Relaxed surfaces of ThSn4 (P4/mmm)

Miller indices refer to the conventional cell with roughly a = 4.6 Å, c = 12.8 Å. A slab's termination, or an adsorbate's site, needn't be the most stable one. Unless it was free, the lattice is the bulk crystal's, which may come from another functional.

A (001) slab (8 Sn and 2 Th atoms), relaxed in r2SCAN:
10
Lattice="4.6255 0 0 0 4.6255 0 0 0 25.5617" pbc="T T F"
Sn 2.313 0 7.644
Sn 0 2.313 7.644
Sn 2.313 2.313 9.911
Th 0 0 10.426
Sn 2.313 0 12.781
Sn 0 2.313 12.781
Th 0 0 15.135
Sn 2.313 2.313 15.65
Sn 2.313 0 17.918
Sn 0 2.313 17.918

A (112) slab (32 Sn and 8 Th atoms), relaxed in r2SCAN:
40
Lattice="6.5414 0 0 0 14.4493 0 0 0 25.701" pbc="T T F"
Sn 0 5.993 7.826
Sn 1.493 9.243 8.001
Sn 5.048 9.243 8.001
Sn 1.634 3.439 8.333
Sn 4.908 3.439 8.333
Th 3.271 6.472 8.35
Sn 3.271 0.02 8.504
Th 0 0.533 9.045
Sn 1.586 11.952 9.162
Sn 4.955 11.952 9.162
Sn 1.637 7.978 10.736
Sn 4.904 7.978 10.736
Sn 3.271 4.75 10.919
Th 0 5.139 11.147
Sn 1.648 2.06 11.325
Sn 4.894 2.06 11.325
Th 3.271 13.588 11.821
Sn 0 13.598 11.869
Sn 1.676 10.593 11.985
Sn 4.866 10.593 11.985
Sn 1.676 6.46 13.716
Sn 4.866 6.46 13.716
Sn 0 3.455 13.832
Th 3.271 3.465 13.88
Sn 1.648 0.544 14.376
Sn 4.894 0.544 14.376
Th 0 11.914 14.554
Sn 3.271 12.303 14.782
Sn 1.637 9.075 14.965
Sn 4.904 9.075 14.965
Sn 1.586 5.101 16.539
Sn 4.955 5.101 16.539
Th 0 2.071 16.656
Sn 3.271 2.584 17.197
Th 3.271 10.581 17.351
Sn 1.634 13.614 17.368
Sn 4.908 13.614 17.368
Sn 1.493 7.81 17.7
Sn 5.048 7.81 17.7
Sn 0 11.06 17.875
